Relaxed structures from a DFT study of the intrinsic stacking fault on (111) in a random fcc Al0.917Cu0.083 alloy

They can include metastable forms and reference structures, such as a clean host or a free molecule. Learned potentials proposed many of the starting structures, and made any amorphous part.

The alloy (Al66Cu6), relaxed in r2SCAN:
72
Lattice="8.3992 -4.8493 0 0 9.6986 0 -1.3999 0.8082 13.7597" pbc="T T T"
Al 1.419 -0.801 1.142
Al 6.911 -0.798 1.076
Al 5.535 1.537 1.097
Al 5.543 -3.173 1.221
Cu 4.175 -0.796 1.195
Al -0.023 1.632 1.151
Al 2.796 1.594 1.167
Al 1.388 4.05 1.155
Al 4.188 4.017 1.153
Al 6.971 4.03 1.152
Al -0.003 6.472 1.153
Al 2.838 6.539 1.209
Al 2.834 -0.085 3.405
Al 5.531 -0.075 3.393
Al 6.947 2.397 3.441
Al -0.051 4.834 3.432
Al 5.573 4.877 3.446
Al 0.01 9.687 3.439
Al 6.975 -2.433 3.453
Al 1.414 2.419 3.476
Al 4.17 2.426 3.492
Al 2.803 4.854 3.47
Al 1.408 7.243 3.461
Cu 4.174 7.241 3.522
Al 2.82 -1.627 5.708
Al 5.571 -1.64 5.698
Al 1.44 0.835 5.735
Al 0.019 3.226 5.749
Cu 2.793 3.226 5.748
Al 1.395 5.604 5.741
Al 4.175 5.618 5.723
Al 7.007 5.635 5.743
Al 0.009 8.071 5.724
Al 4.192 0.846 5.753
Al 6.954 0.805 5.757
Al 5.56 3.212 5.756
Al 5.6 -3.23 8.016
Al 1.41 -0.806 8.018
Al 6.979 -0.771 8.022
Al 4.21 -0.748 8.021
Al 2.827 1.637 8.027
Cu 5.589 1.609 8.022
Al 1.43 4.007 8.013
Al 4.213 4.001 7.989
Al 6.981 4.009 8.027
Al -0.026 6.449 8.024
Al 2.8 6.47 8.023
Al 0.02 1.62 8.052
Cu 1.441 2.431 10.229
Al 4.207 -2.405 10.307
Al 7.047 -2.4 10.313
Al 5.59 0.043 10.3
Al 0.048 0.051 10.328
Al 4.201 2.412 10.273
Al 7.004 2.426 10.275
Al 0.042 4.818 10.312
Al 2.807 4.809 10.297
Al 5.61 4.857 10.323
Al 1.422 7.292 10.327
Al 2.808 0.057 10.36
Cu 4.23 0.838 12.522
Al 2.811 3.209 12.545
Al 7.013 -4.04 12.618
Al 5.609 -1.589 12.585
Al 1.493 0.833 12.638
Al 6.982 0.814 12.585
Al 0.053 3.217 12.576
Al 5.578 3.193 12.59
Al 1.419 5.697 12.628
Al 4.198 5.684 12.615
Al 0.007 8.095 12.6
Al 2.86 -1.512 12.677

The alloy (Al66Cu6), relaxed in r2SCAN:
72
Lattice="8.3992 -4.8493 0 0 9.6986 0 0 -1.6164 13.7619" pbc="T T T"
Al 2.833 -1.625 1.146
Cu 5.597 -1.646 1.092
Al 8.374 -1.636 1.143
Al 4.248 0.73 1.078
Al 6.951 0.724 1.081
Al 1.413 0.783 1.131
Al 2.813 3.194 1.114
Al 8.393 3.202 1.124
Al 1.396 5.63 1.137
Al 6.963 -4.023 1.158
Al 5.592 3.243 1.171
Al 4.238 5.674 1.155
Al 8.359 -4.847 3.437
Al 4.239 -2.441 3.418
Al 6.958 -2.431 3.433
Al 5.585 -0.019 3.426
Al 1.386 2.431 3.44
Al 6.986 2.437 3.431
Al 2.855 4.83 3.437
Al 1.412 7.282 3.441
Al 2.821 0.02 3.478
Al 8.39 0.009 3.452
Al 4.219 2.404 3.462
Cu 5.591 4.853 3.494
Al 6.977 -4.046 5.7
Al 2.837 -1.566 5.748
Al 1.414 0.816 5.748
Al 6.951 0.804 5.748
Al 2.807 3.191 5.743
Al 5.576 3.213 5.712
Al 1.419 5.659 5.72
Al 4.224 5.671 5.708
Al 0.006 8.074 5.739
Al 8.363 -1.601 5.767
Al 5.59 -1.546 5.765
Cu 4.201 0.822 5.818
Al 5.607 -3.167 8.026
Al 8.371 -3.189 8.023
Al 4.214 -0.78 8.041
Al 2.818 1.59 8.028
Al 5.61 1.579 7.997
Al 8.371 1.585 8.014
Al 1.372 4.03 8.023
Al 4.202 4.048 8.022
Al 6.996 4.048 8.012
Al 2.802 6.474 8.017
Al 1.407 -0.792 8.061
Cu 6.981 -0.814 8.073
Al 4.19 -2.376 10.346
Al 6.977 -2.393 10.322
Al 0.02 0.023 10.321
Cu 2.826 0.005 10.272
Al 5.588 -0.02 10.285
Al 8.391 -0.005 10.278
Al 1.427 2.389 10.315
Al 4.193 2.37 10.303
Al 6.997 2.428 10.317
Al 2.802 4.862 10.32
Al 5.6 4.862 10.321
Al 1.418 7.311 10.313
Cu 5.611 -1.598 12.535
Al 6.96 -3.972 12.642
Al 2.818 -1.59 12.564
Al 8.387 -1.616 12.578
Al 4.209 0.75 12.559
Al 1.409 0.8 12.574
Al 6.965 0.753 12.588
Al 5.591 3.216 12.61
Al 8.378 3.245 12.617
Al 2.818 3.25 12.614
Al 1.414 5.67 12.603
Al 4.251 5.743 12.643

The alloy (Al66Cu6), relaxed in r2SCAN:
72
Lattice="8.3992 -4.8493 0 0 9.6986 0 1.3999 0.8082 13.7519" pbc="T T T"
Cu 5.599 -1.613 1.107
Al 8.405 -1.62 1.129
Al 4.258 0.726 1.059
Al 6.956 0.724 1.073
Al 1.407 0.804 1.129
Al 2.834 3.226 1.125
Al 5.598 3.217 1.14
Al 8.371 3.223 1.137
Al 1.404 5.651 1.137
Al 2.81 8.081 1.132
Al 4.252 5.728 1.189
Al 6.955 5.733 1.182
Al 8.376 -3.256 3.449
Al 4.25 -0.881 3.366
Al 6.961 -0.883 3.366
Al 2.827 1.581 3.402
Al 5.607 1.624 3.444
Al 8.382 1.575 3.42
Al 1.406 4.015 3.433
Al 6.967 4.045 3.448
Al 2.827 6.441 3.449
Cu 5.611 6.433 3.414
Al 1.4 8.862 3.429
Al 4.237 4.046 3.456
Al 5.605 -1.638 5.684
Al 8.398 -1.62 5.73
Al 1.404 0.808 5.736
Al 4.225 0.838 5.734
Al 2.837 3.231 5.743
Al 8.348 3.206 5.743
Al 4.224 5.635 5.724
Al 6.957 5.622 5.719
Al 2.804 8.094 5.727
Al 6.983 0.832 5.754
Cu 5.579 3.229 5.795
Al 1.373 5.675 5.761
Al 8.393 -3.228 8.024
Al 4.205 -0.798 8.015
Al 6.997 -0.748 8.038
Al 5.61 1.644 8.043
Al 4.221 4.017 8.028
Al 7.004 4.002 7.996
Al 1.373 4.088 8.025
Al 2.772 6.457 8.024
Al 5.598 6.477 8.022
Al 1.372 8.864 8.013
Al 2.811 1.635 8.065
Cu 8.359 1.62 8.086
Al 6.999 -2.411 10.325
Al 2.818 0.043 10.31
Al 8.372 0.036 10.325
Cu 4.217 2.441 10.307
Al 6.979 2.409 10.293
Al 1.417 2.453 10.319
Al 2.827 4.821 10.313
Al 5.593 4.802 10.302
Al 8.394 4.853 10.318
Al 1.387 7.275 10.272
Al 4.206 7.292 10.32
Al 5.59 0.052 10.351
Cu 7.015 0.832 12.536
Al 8.362 -1.537 12.648
Al 1.372 0.83 12.616
Al 4.214 0.844 12.564
Al 2.818 3.235 12.572
Al 5.607 3.189 12.562
Al 8.368 3.185 12.584
Al 1.39 5.666 12.571
Al 4.223 5.696 12.616
Al 6.99 5.658 12.614
Al 2.805 8.104 12.595
Al 5.651 -1.52 12.652

The alloy (Al66Cu6), relaxed in r2SCAN:
72
Lattice="8.3992 -4.8493 0 0 9.6986 0 -1.3999 0.8082 13.761" pbc="T T T"
Al 2.803 -1.615 1.133
Cu 5.595 -1.611 1.112
Al 4.245 0.731 1.08
Al 6.945 0.727 1.081
Al 1.402 0.809 1.129
Al -0.008 3.231 1.13
Al 2.825 3.226 1.126
Al 5.593 3.224 1.139
Al 1.394 5.659 1.139
Al -0.031 8.08 1.13
Al 6.947 -3.956 1.182
Al 4.244 5.74 1.178
Al 4.24 -0.89 3.359
Al 6.931 -0.879 3.367
Al -0.018 1.605 3.443
Al 2.83 1.604 3.422
Al 5.576 1.608 3.445
Al 1.379 4.03 3.416
Al 4.213 4.051 3.432
Al 6.979 4.075 3.419
Al -0.051 6.449 3.423
Al 2.819 6.441 3.441
Cu 5.581 6.455 3.417
Al 1.406 8.879 3.422
Cu 4.18 2.42 5.643
Al 4.207 -2.42 5.688
Al 6.978 -2.422 5.69
Al 2.816 0.008 5.692
Al 1.436 2.411 5.724
Al -0.024 4.835 5.701
Al 2.808 4.792 5.727
Al 5.584 4.862 5.675
Al 1.38 7.253 5.718
Al -0.006 9.683 5.732
Al 5.546 0.077 5.756
Al 6.889 2.431 5.768
Al 5.615 -3.235 8.008
Al 1.43 -0.813 8.017
Al 6.97 -0.764 8.02
Al 2.879 1.619 7.995
Al 4.272 3.952 7.957
Al 7.012 4.031 8.039
Al 2.818 6.437 8.021
Al -0.035 6.454 8.019
Al 4.215 -0.787 8.05
Al 0.044 1.635 8.052
Cu 5.601 1.599 8.097
Al 1.412 4.015 8.052
Al 4.209 -2.417 10.331
Al 7.023 -2.396 10.317
Al 0.029 0.047 10.32
Al 5.584 0.034 10.342
Cu 1.425 2.438 10.34
Al 4.186 2.404 10.292
Al 6.996 2.423 10.283
Al 0.029 4.824 10.32
Al 2.804 4.793 10.31
Al 5.596 4.853 10.319
Al 1.416 7.29 10.319
Al 2.798 0.057 10.351
Al 6.969 -4.016 12.621
Al 1.419 0.845 12.573
Cu 4.208 0.83 12.579
Al 6.987 0.82 12.584
Al 0.013 3.237 12.578
Al 2.81 3.183 12.576
Al 5.569 3.185 12.587
Al 1.426 5.691 12.618
Al 4.194 5.655 12.618
Al 0.01 8.107 12.596
Al 2.851 -1.521 12.654
Al 5.56 -1.538 12.658

The alloy (Al66Cu6), relaxed in r2SCAN:
72
Lattice="8.3992 -4.8493 0 0 9.6986 0 0 -1.6164 13.7548" pbc="T T T"
Al 2.806 -1.612 1.131
Al 8.394 -1.612 1.13
Al 4.243 0.735 1.09
Al 6.947 0.731 1.094
Al 1.405 0.816 1.126
Al 2.827 3.226 1.134
Al 5.596 3.222 1.143
Al 8.37 3.231 1.137
Al 1.4 5.662 1.138
Al 6.947 -3.952 1.188
Cu 5.591 -1.611 1.151
Al 4.248 5.736 1.183
Cu 5.588 -3.255 3.431
Al 8.394 -3.244 3.436
Al 4.25 -0.89 3.365
Al 6.946 -0.88 3.379
Al 1.422 -0.816 3.425
Al 2.842 1.599 3.436
Al 5.587 1.612 3.441
Al 8.364 1.591 3.428
Al 1.382 4.03 3.427
Al 4.222 4.051 3.443
Al 6.987 4.084 3.422
Al 2.829 6.438 3.437
Al 6.985 -2.454 5.663
Al 4.232 -2.433 5.674
Al 0.02 -0.02 5.73
Al 2.853 0.021 5.717
Al 5.598 0.035 5.716
Al 8.361 -0.009 5.734
Al 1.435 2.41 5.716
Cu 4.215 2.419 5.659
Al 6.961 2.406 5.726
Al 2.81 4.802 5.723
Al 5.587 4.818 5.695
Al 1.424 7.264 5.706
Al 6.998 -4.044 8.004
Al 2.817 -1.595 8.028
Al 5.64 -1.58 7.992
Al 8.394 -1.609 8.002
Al 1.42 0.787 8.048
Al 4.225 0.811 8.003
Cu 6.993 0.796 7.967
Al 2.832 3.216 7.973
Al 5.591 3.184 7.98
Al 8.369 3.178 7.999
Al 1.381 5.66 8.002
Al 4.212 5.681 8.01
Al 4.209 -2.365 10.34
Al 0.007 0.01 10.321
Cu 2.811 0.008 10.346
Al 5.577 0 10.296
Al 8.382 0.024 10.265
Al 1.403 2.417 10.308
Al 4.159 2.39 10.308
Al 6.986 2.405 10.286
Al 5.591 4.842 10.324
Al 2.804 4.87 10.316
Al 1.42 7.334 10.315
Al 6.967 -2.404 10.356
Al 2.815 -1.579 12.571
Cu 5.592 -1.592 12.626
Al 8.38 -1.601 12.587
Al 1.41 0.817 12.573
Al 4.2 0.766 12.579
Al 6.962 0.765 12.585
Al 5.587 3.236 12.617
Al 2.815 3.269 12.621
Al 8.359 3.258 12.62
Al 1.397 5.686 12.592
Al 6.952 -3.957 12.664
Al 4.244 5.758 12.655

The alloy (Al66Cu6), relaxed in r2SCAN:
72
Lattice="8.3992 -4.8493 0 0 9.6986 0 1.3999 0.8082 13.7593" pbc="T T T"
Al 8.396 -1.619 1.133
Al 4.238 0.721 1.091
Al 6.942 0.722 1.081
Al 1.406 0.81 1.121
Al 2.823 3.224 1.143
Al 5.595 3.229 1.147
Al 8.371 3.236 1.132
Al 1.396 5.652 1.132
Al 2.803 8.082 1.138
Cu 5.594 -1.61 1.171
Al 4.247 5.734 1.194
Al 6.951 5.744 1.191
Al 8.393 -3.242 3.438
Al 4.247 -0.894 3.374
Al 6.944 -0.88 3.379
Al 2.834 1.603 3.445
Al 5.581 1.611 3.44
Al 8.358 1.593 3.416
Al 1.376 4.032 3.426
Al 4.214 4.046 3.449
Al 6.983 4.083 3.423
Al 2.824 6.436 3.442
Al 1.418 8.887 3.427
Cu 5.589 6.435 3.477
Al 6.984 -2.449 5.673
Al 2.845 0.029 5.717
Al 5.597 0.044 5.719
Al 8.36 -0.006 5.731
Al 1.428 2.415 5.73
Cu 4.197 2.424 5.687
Al 6.96 2.408 5.72
Al 2.806 4.799 5.731
Al 5.582 4.818 5.7
Al 8.413 4.83 5.733
Al 1.411 7.261 5.703
Al 4.229 7.265 5.687
Al 5.619 -1.555 7.994
Al 8.373 -1.585 7.999
Al 1.417 0.816 8.045
Al 4.226 0.837 7.988
Cu 6.985 0.789 7.992
Al 2.828 3.2 7.995
Al 5.609 3.19 7.958
Al 8.373 3.191 8.003
Al 1.366 5.639 8.004
Al 4.206 5.659 8.01
Al 7.002 5.659 7.997
Al 2.803 8.083 7.991
Cu 2.845 1.632 10.224
Al 8.433 -3.2 10.313
Al 4.163 -0.768 10.288
Al 6.997 -0.766 10.318
Al 5.604 1.609 10.262
Al 8.364 1.605 10.285
Al 1.436 3.997 10.288
Al 4.209 4.001 10.288
Al 6.993 4.066 10.29
Al 2.793 6.463 10.296
Al 5.605 6.504 10.309
Al 1.403 8.921 10.303
Al 4.198 0.841 12.543
Al 1.396 0.845 12.592
Cu 6.98 0.832 12.582
Al 2.795 3.229 12.573
Al 5.629 3.2 12.606
Al 8.385 3.207 12.596
Al 1.377 5.664 12.575
Al 4.225 5.672 12.614
Al 7.004 5.675 12.618
Al 2.807 8.092 12.606
Al 5.635 -1.52 12.659
Al 8.344 -1.527 12.665

The alloy (Al66Cu6), relaxed in r2SCAN:
72
Lattice="8.399 -4.8492 0 0 9.6983 0 -1.3998 0.8082 13.7615" pbc="T T T"
Al 5.594 -3.222 1.113
Al 4.166 -0.833 1.129
Al 2.79 1.583 1.138
Al 5.624 1.606 1.147
Al 0.029 6.477 1.141
Al 2.802 6.506 1.126
Cu 1.426 -0.821 1.192
Al 7.026 -0.839 1.17
Al 0.044 1.535 1.206
Al 1.415 4.017 1.153
Al 4.229 4.031 1.16
Al 7.096 4.041 1.203
Al 4.218 -2.426 3.436
Al 2.7 -0.002 3.403
Al 5.575 -0.007 3.432
Al 4.182 2.418 3.443
Al 2.8 4.874 3.429
Al 1.36 7.342 3.404
Al 7.045 -2.462 3.487
Al 1.368 2.422 3.482
Al 7.005 2.435 3.468
Al 0.003 4.838 3.472
Al 5.664 4.851 3.458
Cu -0.022 9.698 3.511
Al 2.788 -1.611 5.725
Al 5.65 -1.637 5.743
Al 1.362 0.841 5.7
Al 4.188 0.812 5.726
Al 7.016 0.767 5.731
Al 2.759 3.236 5.733
Al 1.37 5.651 5.725
Al 4.198 5.661 5.729
Al -0.016 8.117 5.724
Al 7.022 -4.041 5.761
Cu -0.018 3.212 5.774
Al 5.608 3.238 5.768
Al 4.192 -0.806 8.024
Al 7.013 -0.837 8.018
Al -0.032 1.618 8.005
Al 2.791 1.618 8.029
Al 5.623 1.636 8.023
Al 1.383 4.043 7.985
Al 4.241 4.049 8.032
Cu 7.014 4.054 7.973
Al 5.626 6.437 8.049
Al -0.024 6.512 8.023
Al 2.795 6.472 8.034
Al 1.338 8.917 8.02
Cu 6.987 -2.419 10.228
Al 4.229 -2.415 10.334
Al -0.056 0.044 10.281
Al 2.776 -0.014 10.338
Al 5.632 -0.027 10.303
Al 1.338 2.418 10.298
Al 4.189 2.409 10.326
Al 7.004 2.464 10.279
Al -0.014 4.841 10.298
Al 2.804 4.84 10.307
Al 5.627 4.889 10.298
Al 1.416 7.291 10.346
Al 7.023 -4.038 12.62
Cu 2.801 -1.608 12.552
Al 5.608 -1.643 12.583
Al 1.394 0.766 12.628
Al 4.189 0.751 12.609
Al 7.001 0.823 12.606
Al -0.028 3.224 12.568
Al 2.787 3.226 12.605
Al 5.596 3.245 12.594
Al 1.418 5.693 12.609
Al 4.196 5.675 12.615
Al 0.026 8.114 12.613

The alloy (Al66Cu6), relaxed in r2SCAN:
72
Lattice="8.399 -4.8492 0 0 9.6983 0 0 -1.6164 13.7593" pbc="T T T"
Al 7.026 -4.043 1.133
Cu 2.801 -1.589 1.091
Al 5.517 -1.613 1.077
Al 8.398 -1.602 1.131
Al 1.421 0.8 1.119
Al 4.183 0.796 1.144
Al 6.995 0.814 1.133
Al 2.798 3.26 1.135
Al 5.623 3.251 1.135
Al 4.176 5.736 1.065
Al 1.435 5.739 1.21
Al 0.101 8.098 1.189
Al 4.079 -2.425 3.369
Al 6.955 -2.421 3.418
Al 2.731 -0.068 3.408
Al 5.584 0.001 3.446
Al 4.192 2.413 3.428
Al 5.577 4.864 3.431
Al 0.015 -0.021 3.5
Al 1.387 2.371 3.47
Al 7.045 2.423 3.455
Al 0.004 4.867 3.461
Al 2.771 4.854 3.461
Cu 1.359 7.262 3.523
Al 7.031 -4.067 5.748
Al 2.746 -1.595 5.686
Al 5.573 -1.626 5.719
Al 4.132 0.792 5.718
Al 0.006 3.181 5.733
Al 2.755 3.204 5.733
Al 5.587 3.227 5.723
Al 1.367 5.687 5.746
Al 4.179 5.661 5.739
Cu 1.373 0.776 5.816
Al 6.995 0.805 5.771
Al 0.01 8.075 5.772
Al 5.596 -3.231 8.023
Al 1.368 -0.821 8.019
Al 4.193 -0.816 8.028
Al 7.026 -0.794 8.021
Al 0.014 1.573 8.033
Al 2.786 1.601 7.994
Al 5.636 1.617 8.018
Al 4.197 4.042 8.029
Al 1.378 4.077 8.024
Cu 0.012 6.471 8.023
Al 2.742 6.487 8.024
Al 7.028 4.009 8.057
Al 4.199 -2.448 10.338
Al 7.048 -2.448 10.304
Cu 0.01 0.003 10.298
Al 2.757 -0.021 10.311
Al 5.604 -0.014 10.321
Al 1.397 2.404 10.296
Al 4.215 2.407 10.302
Al 7.037 2.448 10.29
Al 0.026 4.887 10.289
Al 2.834 4.861 10.348
Al 5.646 4.851 10.323
Al 1.37 7.299 10.293
Cu 4.241 5.663 12.524
Al 6.993 -4.041 12.576
Al 2.856 -1.689 12.64
Al 5.622 -1.639 12.585
Al 1.398 0.793 12.57
Al 4.205 0.794 12.606
Al 7.049 0.84 12.604
Al 2.819 3.25 12.592
Al 0.039 3.269 12.613
Al 5.588 3.269 12.599
Al 0.014 8.108 12.553
Al 1.499 5.679 12.652

The alloy (Al66Cu6), relaxed in r2SCAN:
72
Lattice="8.399 -4.8492 0 0 9.6983 0 1.3998 0.8082 13.7589" pbc="T T T"
Al 5.509 -1.619 1.073
Al 8.395 -1.641 1.123
Al 4.198 0.806 1.129
Al 7.005 0.809 1.135
Al 2.795 3.228 1.145
Al 5.611 3.259 1.134
Al 1.403 5.659 1.133
Al 4.149 5.742 1.075
Al 7.004 5.659 1.12
Cu 2.797 8.089 1.095
Al 1.456 0.731 1.175
Al 8.502 3.24 1.185
Al 8.413 -3.275 3.42
Al 4.099 -0.791 3.367
Al 6.974 -0.823 3.412
Al 5.587 1.615 3.42
Al 7.029 4.04 3.43
Al 4.169 4.063 3.434
Al 5.581 6.47 3.408
Al 2.749 6.558 3.361
Cu 1.388 8.918 3.444
Al 2.772 1.634 3.482
Al 8.405 1.639 3.45
Al 1.405 4.043 3.452
Al 5.563 -1.602 5.717
Al 8.429 -1.645 5.737
Al 7.005 0.813 5.73
Al 4.183 0.86 5.737
Al 5.571 3.246 5.723
Al 8.427 3.257 5.741
Al 1.42 5.604 5.738
Al 4.155 5.645 5.713
Al 6.981 5.675 5.736
Al 2.764 8.105 5.707
Al 1.404 0.8 5.764
Cu 2.764 3.202 5.801
Al 4.137 -0.795 8.032
Al 6.995 -0.813 8.015
Al 2.761 1.608 8.038
Al 5.597 1.614 8.034
Al 8.432 1.636 8.021
Al 1.414 4 8.031
Al 4.184 4.03 7.98
Al 7.048 4.042 8.023
Al 2.785 6.504 8.027
Al 5.596 6.464 8.028
Cu 1.423 8.893 8.034
Al 8.431 -3.263 8.068
Al 7.035 -2.425 10.325
Al 2.763 0.024 10.306
Al 5.592 -0.03 10.339
Al 8.44 -0.031 10.294
Cu 1.402 2.427 10.339
Al 4.152 2.4 10.308
Al 7.005 2.409 10.323
Al 2.794 4.82 10.296
Al 5.609 4.827 10.293
Al 8.433 4.874 10.305
Al 1.424 7.304 10.294
Al 4.228 7.275 10.352
Cu 5.631 -1.623 12.548
Al 8.388 -1.626 12.577
Al 1.414 0.822 12.586
Al 7.013 0.772 12.584
Al 2.794 3.197 12.581
Al 5.593 3.216 12.599
Al 8.44 3.256 12.61
Al 1.419 5.674 12.599
Al 4.211 5.658 12.587
Al 6.971 5.693 12.603
Al 2.889 8.094 12.646
Al 4.25 0.724 12.651

The alloy (Al66Cu6), relaxed in r2SCAN:
72
Lattice="8.399 -4.8492 0 0 9.6983 0 -1.3998 0.8082 13.7543" pbc="T T T"
Al 7.01 -4.043 1.127
Cu 2.799 -1.606 1.119
Al 5.507 -1.619 1.087
Al 4.193 0.805 1.139
Al 6.995 0.811 1.132
Al -0.007 3.205 1.136
Al 2.791 3.232 1.144
Al 5.616 3.257 1.134
Al 1.399 5.664 1.14
Al 4.148 5.748 1.082
Al 1.441 0.734 1.18
Al 0.093 8.088 1.176
Al 5.603 -3.22 3.408
Cu 1.382 -0.789 3.399
Al 4.091 -0.796 3.37
Al 6.96 -0.803 3.404
Al 0.036 1.595 3.446
Al 5.576 1.633 3.433
Al 4.198 4.088 3.405
Al 7.056 4.052 3.44
Al -0.003 6.49 3.438
Al 2.751 6.548 3.361
Al 2.76 1.622 3.454
Al 1.388 4.037 3.452
Al 4.21 -2.421 5.7
Al 7.05 -2.407 5.716
Al 0.011 0.019 5.729
Al 2.743 0.022 5.685
Al 5.58 0.007 5.708
Cu 1.388 2.419 5.679
Al 4.137 2.437 5.71
Al 0.005 4.843 5.717
Al 2.787 4.848 5.704
Al 5.623 4.85 5.739
Al 1.399 7.312 5.669
Al 6.987 2.451 5.76
Al 5.645 -3.25 8.045
Al 4.173 -0.808 8.015
Al -0.015 1.596 8.022
Al 2.772 1.612 7.997
Al 5.607 1.634 8.023
Al 1.408 4.013 7.977
Al 4.262 4.039 8.026
Al -0.003 6.474 8.023
Al 2.803 6.465 8.021
Al 1.348 8.873 8.033
Al 6.998 -0.845 8.052
Cu 7.013 4.04 8.057
Al 4.233 -2.429 10.33
Al -0.03 0.018 10.309
Al 5.635 -0.033 10.302
Al 1.355 2.389 10.307
Al 4.196 2.398 10.318
Al 7.026 2.453 10.291
Al -0.005 4.811 10.309
Al 2.807 4.822 10.295
Al 5.635 4.873 10.298
Cu 6.997 -2.441 10.365
Al 2.791 -0.033 10.351
Al 1.432 7.271 10.362
Al 7.009 -4.032 12.583
Cu 2.825 -1.617 12.594
Al 5.58 -1.631 12.582
Al 4.209 0.769 12.588
Al 7.018 0.818 12.598
Al -0.007 3.188 12.589
Al 2.795 3.209 12.599
Al 5.639 3.25 12.597
Al 1.413 5.656 12.589
Al 4.169 5.69 12.603
Al 0.089 8.092 12.646
Al 1.446 0.723 12.66

The alloy (Al66Cu6), relaxed in r2SCAN:
72
Lattice="8.399 -4.8492 0 0 9.6983 0 0 -1.6164 13.7605" pbc="T T T"
Al 7.011 -4.04 1.126
Al 5.506 -1.613 1.087
Al 8.392 -1.642 1.139
Al 4.197 0.806 1.132
Al 7.001 0.813 1.126
Al 2.798 3.231 1.136
Al 5.617 3.259 1.136
Al 1.405 5.663 1.135
Al 4.152 5.745 1.083
Cu 2.797 -1.61 1.153
Al 1.444 0.73 1.185
Al 0.097 8.089 1.184
Al 5.604 -3.229 3.408
Cu 1.377 -0.804 3.447
Al 4.092 -0.805 3.372
Al 6.957 -0.814 3.408
Al 0.039 1.583 3.45
Al 5.573 1.62 3.43
Al 8.395 1.633 3.442
Al 1.39 4.032 3.447
Al 7.056 4.044 3.439
Al 4.193 4.08 3.405
Al 2.751 6.539 3.368
Al 2.758 1.618 3.453
Al 7.045 -2.456 5.716
Al 4.188 -2.429 5.694
Al 0.025 0.001 5.734
Al 2.751 0.03 5.675
Al 5.577 -0.006 5.707
Cu 1.376 2.41 5.685
Al 4.144 2.423 5.706
Al 7.002 2.426 5.743
Al 0.007 4.812 5.706
Al 2.764 4.843 5.709
Al 5.598 4.854 5.707
Al 1.378 7.304 5.684
Cu 0.014 8.072 7.929
Al 2.773 -1.619 7.976
Al 5.615 -1.647 8.005
Al 1.358 0.741 8.031
Al 4.189 0.779 8.009
Al 7.027 0.833 8.006
Al 0.016 3.209 7.974
Al 2.762 3.204 7.974
Al 5.601 3.217 7.987
Al 4.194 5.643 8.018
Al 1.376 5.705 8.006
Al 7.04 -4.148 8.069
Al 7.045 -2.46 10.299
Al 4.192 -2.429 10.338
Al 2.785 -0.01 10.334
Al 5.628 0.006 10.308
Al 1.393 2.387 10.302
Al 4.216 2.422 10.293
Al 7.049 2.523 10.257
Al 0.025 4.863 10.325
Al 2.808 4.869 10.335
Al 1.36 7.359 10.27
Cu 0.014 0.014 10.382
Al 5.596 4.869 10.351
Al 6.984 -4.048 12.594
Al 5.611 -1.645 12.584
Al 1.396 0.775 12.603
Al 4.206 0.797 12.604
Al 7.039 0.845 12.603
Al 0.02 3.245 12.609
Al 2.818 3.242 12.582
Al 5.58 3.267 12.607
Cu 4.218 5.668 12.608
Al 0.019 8.098 12.581
Al 2.85 -1.692 12.666
Al 1.495 5.681 12.659

The alloy (Al66Cu6), relaxed in r2SCAN:
72
Lattice="8.399 -4.8492 0 0 9.6983 0 1.3998 0.8082 13.7514" pbc="T T T"
Al 5.512 -1.627 1.084
Al 8.388 -1.65 1.148
Al 4.196 0.799 1.141
Al 7.002 0.801 1.136
Al 2.799 3.224 1.143
Al 5.622 3.253 1.136
Al 1.4 5.65 1.143
Al 4.157 5.733 1.091
Al 7.013 5.65 1.132
Al 1.442 0.716 1.214
Al 8.494 3.228 1.199
Cu 2.797 8.084 1.166
Al 4.09 -0.804 3.373
Al 6.954 -0.81 3.408
Al 5.578 1.623 3.43
Al 7.056 4.044 3.44
Al 4.195 4.076 3.408
Al 2.75 6.537 3.376
Al 5.603 6.474 3.41
Al 8.433 -3.262 3.463
Al 2.762 1.622 3.46
Al 8.396 1.629 3.453
Al 1.389 4.026 3.452
Cu 1.371 8.888 3.488
Al 7.044 -2.443 5.722
Al 2.759 0.035 5.673
Al 5.58 0.004 5.704
Al 8.41 -0.038 5.712
Cu 1.377 2.418 5.717
Al 4.153 2.43 5.715
Al 2.767 4.849 5.705
Al 5.598 4.855 5.706
Al 8.422 4.859 5.731
Al 1.382 7.315 5.7
Al 4.188 7.281 5.699
Al 7.005 2.437 5.752
Cu 8.416 3.269 7.938
Al 5.59 -1.609 8.002
Al 8.409 -1.647 7.996
Al 1.371 0.813 7.981
Al 4.188 0.809 8.009
Al 7.021 0.828 8
Al 2.778 3.233 7.959
Al 5.637 3.244 8.011
Al 7.03 5.634 8.029
Al 1.373 5.704 8
Al 4.198 5.665 8
Al 2.749 8.114 7.986
Cu 8.412 -3.217 10.229
Al 4.215 -0.824 10.34
Al 7.007 -0.841 10.3
Al 2.761 1.61 10.29
Al 5.587 1.619 10.297
Al 8.397 1.649 10.263
Al 1.383 4.007 10.281
Al 4.198 4.037 10.289
Al 7.048 4.071 10.282
Al 2.804 6.465 10.295
Al 5.651 6.485 10.305
Al 1.387 8.917 10.27
Cu 5.622 -1.643 12.61
Al 8.376 -1.647 12.568
Al 1.39 0.805 12.58
Al 7.007 0.772 12.575
Al 2.816 3.192 12.622
Al 5.624 3.218 12.595
Al 8.443 3.227 12.604
Al 1.419 5.639 12.591
Al 4.231 5.666 12.576
Al 7.011 5.687 12.576
Al 4.237 0.728 12.658
Al 2.884 8.078 12.658
